Relaxed structures: Nb2C

In Nb2C, one Nb atom in 18 was replaced by Sr or Rh. All runs used one cell of 27 atoms, in which the atoms and the lattice relaxed.

Sr substituting for Nb in Nb2C (P-31m), 1 in 18, relaxed in r2SCAN:
27
Lattice="5.5668 0 5.0918 -2.6641 4.7501 4.9608 -2.6641 -4.7501 4.9608" pbc="T T T"
Nb -1.827 -3.149 3.651
Nb -1.739 0 3.709
Nb -1.827 3.149 3.651
Nb 0.974 -1.662 3.821
Nb 3.583 0 3.819
Nb 0.974 1.662 3.821
C 0.099 0 5.006
C 5.401 0 4.956
Nb -0.799 -1.547 6.276
Nb 1.952 0 6.298
Nb -0.799 1.547 6.276
C -2.652 -1.598 7.432
C -2.652 1.598 7.432
C 0.159 -3.034 7.626
C 2.878 -1.549 7.564
C 2.878 1.549 7.564
C 0.159 3.034 7.626
Nb -1.572 0 8.54
Nb 1.095 -1.559 8.845
Nb 1.095 1.559 8.845
C 0.065 0 10.078
Sr -3.383 0 11.029
Nb 1.992 -3.139 11.251
Nb -0.706 -1.653 11.31
Nb 2.035 0 11.279
Nb -0.706 1.653 11.31
Nb 1.992 3.139 11.251

Sr substituting for Nb in Nb2C (P-31m), 1 in 18, relaxed in PBEsol:
27
Lattice="5.5166 0 5.0562 -2.6449 4.7074 4.9314 -2.6449 -4.7074 4.9314" pbc="T T T"
Nb -1.813 -3.121 3.634
Nb -1.813 3.121 3.634
Nb -1.716 0 3.685
Nb 0.963 -1.645 3.788
Nb 3.551 0 3.782
Nb 0.963 1.645 3.788
C 5.346 0 4.927
C 0.102 0 4.972
Nb -0.793 -1.535 6.237
Nb -0.793 1.535 6.237
Nb 1.927 0 6.262
C -2.631 -1.579 7.392
C -2.631 1.579 7.392
C 2.849 -1.537 7.514
C 2.849 1.537 7.514
C 0.149 -3.009 7.569
C 0.149 3.009 7.569
Nb -1.582 0 8.513
Nb 1.08 -1.539 8.78
Nb 1.08 1.539 8.78
C 0.075 0 10.01
Sr -3.373 0 10.968
Nb 1.967 -3.112 11.185
Nb -0.709 -1.63 11.239
Nb 2.005 0 11.213
Nb -0.709 1.63 11.239
Nb 1.967 3.112 11.185

Sr substituting for Nb in Nb2C (P-31m), 1 in 18, relaxed in r2SCAN+SOC:
27
Lattice="5.5663 0 5.0914 -2.6641 4.7502 4.9607 -2.6641 -4.7502 4.9607" pbc="T T T"
Nb -1.827 -3.149 3.65
Nb -1.827 3.149 3.65
Nb -1.74 0 3.709
Nb 0.974 -1.662 3.821
Nb 3.583 0 3.819
Nb 0.974 1.662 3.821
C 0.099 0 5.006
C 5.402 0 4.955
Nb -0.799 -1.546 6.275
Nb 1.952 0 6.298
Nb -0.799 1.546 6.275
C -2.652 -1.599 7.431
C -2.652 1.599 7.431
C 0.159 -3.034 7.626
C 2.877 -1.549 7.564
C 2.877 1.549 7.564
C 0.159 3.034 7.626
Nb -1.572 0 8.539
Nb 1.095 -1.559 8.846
Nb 1.095 1.559 8.846
C 0.063 0 10.078
Sr -3.382 0 11.028
Nb 1.992 -3.141 11.251
Nb -0.707 -1.653 11.31
Nb 2.034 0 11.279
Nb -0.707 1.653 11.31
Nb 1.992 3.141 11.251

Sr substituting for Nb in Nb2C (P-31m), 1 in 18, relaxed in HSE06:
27
Lattice="5.5359 0 5.0617 -2.6517 4.7215 4.9341 -2.6517 -4.7215 4.9341" pbc="T T T"
Nb -1.817 -3.13 3.629
Nb -1.817 3.13 3.629
Nb -1.741 0 3.691
Nb 0.968 -1.648 3.797
Nb 3.56 0 3.803
Nb 0.968 1.648 3.797
C 5.38 0 4.927
C 0.093 0 4.981
Nb -0.804 -1.541 6.238
Nb -0.804 1.541 6.238
Nb 1.944 0 6.261
C -2.641 -1.587 7.392
C -2.641 1.587 7.392
C 2.857 -1.54 7.521
C 2.857 1.54 7.521
C 0.156 -3.02 7.582
C 0.156 3.02 7.582
Nb -1.562 0 8.488
Nb 1.087 -1.554 8.798
Nb 1.087 1.554 8.798
C 0.063 0 10.023
Sr -3.361 0 10.965
Nb 1.98 -3.125 11.191
Nb -0.707 -1.645 11.248
Nb 2.027 0 11.217
Nb -0.707 1.645 11.248
Nb 1.98 3.125 11.191

Rh substituting for Nb in Nb2C (P-31m), 1 in 18, relaxed in r2SCAN:
27
Lattice="5.3888 0 4.9309 -2.7129 4.68 4.9512 -2.7129 -4.68 4.9512" pbc="T T T"
Nb -1.776 -3.118 3.723
Nb 0.896 -1.565 3.7
Nb -1.836 0 3.711
Nb 3.544 0 3.705
Nb 0.896 1.565 3.7
Nb -1.776 3.118 3.723
C -0.036 0 4.957
Nb -0.911 -1.624 6.148
Nb -0.911 1.624 6.148
Nb 1.806 0 6.161
C -0.041 -3.133 7.426
C -2.698 -1.572 7.402
C 2.676 -1.575 7.398
C -2.698 1.572 7.402
C 2.676 1.575 7.398
C -0.041 3.133 7.426
Nb -1.841 0 8.641
Nb 0.9 -1.559 8.674
Nb 0.9 1.559 8.674
C -5.381 0 9.913
C -0.051 0 9.914
Nb 1.778 -3.123 11.119
Nb -0.962 -1.558 11.14
Nb 1.81 0 11.126
Nb -0.962 1.558 11.14
Nb 1.778 3.123 11.119
Rh -3.646 0 11.152

Rh substituting for Nb in Nb2C (P-31m), 1 in 18, relaxed in PBEsol:
27
Lattice="5.3406 0 4.8991 -2.6945 4.6434 4.9257 -2.6945 -4.6434 4.9257" pbc="T T T"
Nb -1.765 -3.092 3.702
Nb 0.885 -1.547 3.675
Nb -1.822 0 3.689
Nb 3.526 0 3.68
Nb 0.885 1.547 3.675
Nb -1.765 3.092 3.702
C -0.039 0 4.931
Nb -0.912 -1.609 6.117
Nb 1.78 0 6.132
Nb -0.912 1.609 6.117
C -0.047 -3.113 7.378
C -2.682 -1.557 7.366
C 2.65 -1.565 7.354
C -2.682 1.557 7.366
C 2.65 1.565 7.354
C -0.047 3.113 7.378
Nb 0.882 -1.547 8.616
Nb -1.832 0 8.597
Nb 0.882 1.547 8.616
C -5.345 0 9.864
C -0.049 0 9.853
Nb 1.756 -3.1 11.062
Nb -0.961 -1.539 11.079
Rh -3.629 0 11.099
Nb 1.781 0 11.064
Nb -0.961 1.539 11.079
Nb 1.756 3.1 11.062

Rh substituting for Nb in Nb2C (P-31m), 1 in 18, relaxed in r2SCAN+SOC:
27
Lattice="5.3894 0 4.9309 -2.7129 4.6794 4.9509 -2.7129 -4.6794 4.9509" pbc="T T T"
Nb -1.776 -3.117 3.722
Nb 0.897 -1.566 3.7
Nb -1.836 0 3.71
Nb 3.544 0 3.706
Nb 0.897 1.566 3.7
Nb -1.776 3.117 3.722
C -0.036 0 4.957
Nb -0.911 -1.624 6.147
Nb -0.911 1.624 6.147
Nb 1.806 0 6.16
C -0.041 -3.133 7.426
C -2.698 -1.572 7.402
C 2.677 -1.575 7.397
C -2.698 1.572 7.402
C 2.677 1.575 7.397
C -0.041 3.133 7.426
Nb -1.84 0 8.64
Nb 0.901 -1.559 8.674
Nb 0.901 1.559 8.674
C -5.381 0 9.912
C -0.05 0 9.914
Nb 1.778 -3.123 11.118
Nb -0.962 -1.557 11.139
Nb 1.81 0 11.126
Nb -0.962 1.557 11.139
Nb 1.778 3.123 11.118
Rh -3.646 0 11.152

Rh substituting for Nb in Nb2C (P-31m), 1 in 18, relaxed in HSE06:
27
Lattice="5.3617 0 4.9053 -2.6969 4.6511 4.923 -2.6969 -4.6511 4.923" pbc="T T T"
Nb -1.764 -3.096 3.7
Nb 0.893 -1.556 3.676
Nb -1.83 0 3.691
Nb 3.526 0 3.689
Nb 0.893 1.556 3.676
Nb -1.764 3.096 3.7
C -0.034 0 4.929
Nb -0.903 -1.618 6.113
Nb 1.803 0 6.124
Nb -0.903 1.618 6.113
C -0.038 -3.118 7.386
C -2.68 -1.561 7.36
C 2.663 -1.564 7.359
C -2.68 1.561 7.36
C 2.663 1.564 7.359
C -0.038 3.118 7.386
Nb 0.895 -1.552 8.625
Nb -1.835 0 8.592
Nb 0.895 1.552 8.625
C -5.347 0 9.855
C -0.049 0 9.86
Nb 1.774 -3.101 11.056
Nb -0.952 -1.549 11.08
Rh -3.629 0 11.098
Nb 1.809 0 11.065
Nb -0.952 1.549 11.08
Nb 1.774 3.101 11.056
